Relaxed structures: F-43m CdSe(110) on P-4m2 InGaSb2(100) [zincblende (110)]

1 cell of CdSe(110) on 1 of InGaSb2(100), with [1-10] along [010]; the film is strained by +4.5% and +2.9% in the plane and −3.5% along its normal. The learned potential PET-MAD placed the film on the substrate, for up to three pairs of terminations. DFT then relaxed up to 6 Å on each side of the interface, with the rest of the substrate held and the rest of the film rigid, and the same atoms of each slab alone.

The interface (11 Cd, 5 Ga, 5 In, 10 Sb and 11 Se atoms), relaxed in r2SCAN+rVV10:
42
Lattice="4.4447 0 0 0 6.3882 0 0 0 57.6" pbc="T T F"
Sb 4.442 1.559 7.066
Ga 2.219 2.757 7.926
In 0.003 0.079 9.499
Sb 2.222 4.736 9.659
Sb 0 1.708 11.827
Ga 2.222 3.194 11.827
In 0 0 14.049
Sb 2.222 4.681 14.049
Sb 0 1.708 16.271
Ga 2.222 3.194 16.271
In 0 0 18.493
Sb 2.222 4.681 18.493
Sb 0 1.708 20.716
Ga 2.222 3.194 20.716
Sb 2.22 4.703 22.907
In 4.443 0.024 22.968
Ga 2.219 3.236 25.118
Sb 4.442 1.743 25.2
Sb 2.217 4.655 27.348
In 4.439 6.343 27.369
Cd 2.216 2.906 29.517
Se 4.438 1.357 29.641
Se 2.214 4.504 31.675
Cd 4.436 5.997 31.676
Se 4.436 1.317 33.734
Cd 2.214 2.825 33.745
Se 2.212 4.512 35.815
Cd 4.435 6.038 35.815
Se 4.435 1.317 37.9
Cd 2.213 2.844 37.901
Se 2.212 4.512 39.985
Cd 4.435 6.038 39.986
Se 4.435 1.317 42.071
Cd 2.213 2.844 42.071
Se 2.212 4.512 44.156
Cd 4.435 6.038 44.157
Cd 2.217 2.81 46.19
Se 4.438 1.28 46.268
Se 2.22 4.479 48.303
Cd 0 6.001 48.421
Cd 2.221 2.364 49.847
Se 4.444 1.18 50.533

The strained slab of F-43m CdSe(110) alone (11 Cd and 11 Se atoms), relaxed in r2SCAN+rVV10:
22
Lattice="4.4447 0 0 0 6.3882 0 0 0 34.56" pbc="T T F"
Se 4.441 1.184 6.738
Cd 2.218 2.364 7.423
Cd 4.442 6.003 8.845
Se 2.217 4.486 8.963
Se 4.436 1.282 10.995
Cd 2.215 2.811 11.071
Se 2.21 4.514 13.104
Cd 4.433 6.041 13.104
Se 4.433 1.32 15.189
Cd 2.211 2.846 15.19
Se 2.21 4.514 17.275
Cd 4.433 6.041 17.275
Se 4.433 1.32 19.36
Cd 2.211 2.846 19.361
Se 2.21 4.514 21.446
Cd 4.433 6.041 21.446
Cd 2.215 2.812 23.479
Se 4.436 1.283 23.557
Se 2.217 4.482 25.592
Cd 4.442 6.004 25.71
Cd 2.219 2.366 27.136
Se 4.442 1.182 27.822

The interface (11 Cd, 5 Ga, 5 In, 10 Sb and 11 Se atoms), relaxed in r2SCAN+rVV10:
42
Lattice="4.4447 0 0 0 6.3882 0 0 0 57.6" pbc="T T F"
Sb 2.215 4.46 7.177
In 4.438 5.939 7.927
Sb 0.003 1.752 9.619
Ga 2.228 3.246 9.559
In 0 0 11.836
Sb 2.222 4.681 11.836
Sb 0 1.708 14.059
Ga 2.222 3.194 14.059
In 0 0 16.281
Sb 2.222 4.681 16.281
Sb 0 1.708 18.504
Ga 2.222 3.194 18.504
In 0 0 20.726
Sb 2.222 4.681 20.726
Sb 4.439 1.712 22.944
Ga 2.217 3.2 22.951
In 4.435 0.028 25.183
Sb 2.213 4.698 25.171
Ga 2.209 3.137 27.338
Sb 4.431 1.664 27.455
Se 2.205 4.532 29.421
Cd 4.428 6.109 29.445
Cd 2.197 2.817 31.514
Se 4.419 1.319 31.604
Se 2.192 4.509 33.598
Cd 4.414 6.016 33.655
Se 4.412 1.333 35.703
Cd 2.189 2.859 35.703
Se 2.189 4.527 37.788
Cd 4.412 6.053 37.789
Se 4.412 1.333 39.874
Cd 2.189 2.859 39.874
Se 2.189 4.527 41.959
Cd 4.412 6.053 41.96
Se 4.412 1.333 44.044
Cd 2.189 2.859 44.045
Cd 4.416 6.019 46.078
Se 2.192 4.489 46.156
Se 4.419 1.3 48.191
Cd 2.199 2.822 48.309
Cd 4.42 5.573 49.735
Se 2.198 4.389 50.421
